Relaxed structures from a DFT study of SiH3(NMe2) adsorbed on bare MgO(100)

They can include metastable forms and reference structures, such as a clean host or a free molecule. Learned potentials proposed many of the starting structures, and made any amorphous part.

A slab (C2H9Mg48NO48Si), relaxed in r2SCAN+rVV10 with the first 32 atoms held:
109
Lattice="11.8655 0 0 0 11.8655 0 0 0 25" pbc="T T F"
O 1.464 1.476 5
O 4.431 1.476 5
O 7.397 1.476 5
O 10.364 1.476 5
Mg 2.948 2.96 5.04
Mg 5.915 2.96 5.04
Mg 8.881 2.96 5.04
Mg 11.847 2.96 5.04
O 1.464 4.442 5
O 4.431 4.442 5
O 7.397 4.442 5
O 10.364 4.442 5
Mg 2.948 5.926 5.04
Mg 5.915 5.926 5.04
Mg 8.881 5.926 5.04
Mg 11.847 5.926 5.04
O 1.464 7.408 5
O 4.431 7.408 5
O 7.397 7.408 5
O 10.364 7.408 5
Mg 2.948 8.892 5.04
Mg 5.915 8.892 5.04
Mg 8.881 8.892 5.04
Mg 11.847 8.892 5.04
O 1.464 10.375 5
O 4.431 10.375 5
O 7.397 10.375 5
O 10.364 10.375 5
Mg 2.948 11.859 5.04
Mg 5.915 11.859 5.04
Mg 8.881 11.859 5.04
Mg 11.847 11.859 5.04
Mg 1.465 1.476 7.118
Mg 4.437 1.468 7.129
Mg 7.391 1.469 7.128
Mg 10.364 1.477 7.118
O 2.945 2.961 7.117
O 5.914 2.962 7.119
O 8.882 2.961 7.119
O 11.846 2.959 7.121
Mg 1.464 4.443 7.118
Mg 4.43 4.442 7.117
Mg 7.398 4.442 7.118
Mg 10.364 4.442 7.119
O 2.947 5.926 7.12
O 5.914 5.925 7.12
O 8.881 5.925 7.12
O 11.847 5.925 7.12
Mg 1.465 7.409 7.118
Mg 4.431 7.41 7.118
Mg 7.397 7.409 7.118
Mg 10.364 7.408 7.118
O 2.948 8.892 7.12
O 5.913 8.889 7.121
O 8.883 8.889 7.117
O 11.847 8.891 7.12
Mg 1.466 10.375 7.118
Mg 4.44 10.385 7.13
Mg 7.389 10.382 7.129
Mg 10.364 10.374 7.117
O 2.945 11.857 7.121
O 5.915 11.86 7.135
O 8.883 11.858 7.119
O 11.847 11.858 7.12
O 1.461 1.476 9.242
O 4.415 1.489 9.234
O 7.412 1.491 9.242
O 10.365 1.475 9.243
Mg 2.944 2.961 9.189
Mg 5.912 2.963 9.186
Mg 8.882 2.96 9.194
Mg 11.847 2.958 9.199
O 1.464 4.443 9.241
O 4.43 4.444 9.242
O 7.396 4.444 9.243
O 10.364 4.442 9.242
Mg 2.948 5.926 9.198
Mg 5.913 5.926 9.199
Mg 8.88 5.925 9.199
Mg 11.847 5.925 9.199
O 1.464 7.408 9.242
O 4.43 7.407 9.24
O 7.398 7.405 9.242
O 10.364 7.408 9.241
Mg 2.945 8.889 9.193
Mg 5.916 8.888 9.194
Mg 8.883 8.888 9.189
Mg 11.847 8.892 9.198
O 1.463 10.374 9.24
O 4.425 10.368 9.248
O 7.41 10.359 9.234
O 10.366 10.374 9.242
Mg 2.944 11.861 9.196
Mg 8.885 11.856 9.186
Mg 11.848 11.858 9.199
Mg 5.924 0.003 9.326
N 5.937 0.024 11.692
H 7.999 0.396 11.784
H 4.635 1.682 11.779
H 6.363 2.076 11.767
H 5.109 9.355 11.782
H 7.559 10.545 11.786
H 3.379 11.138 11.751
C 5.611 1.382 12.158
Si 4.727 10.722 12.207
C 7.282 11.527 12.166
H 5.624 1.455 13.254
H 7.348 11.535 13.263
H 4.703 10.727 13.703
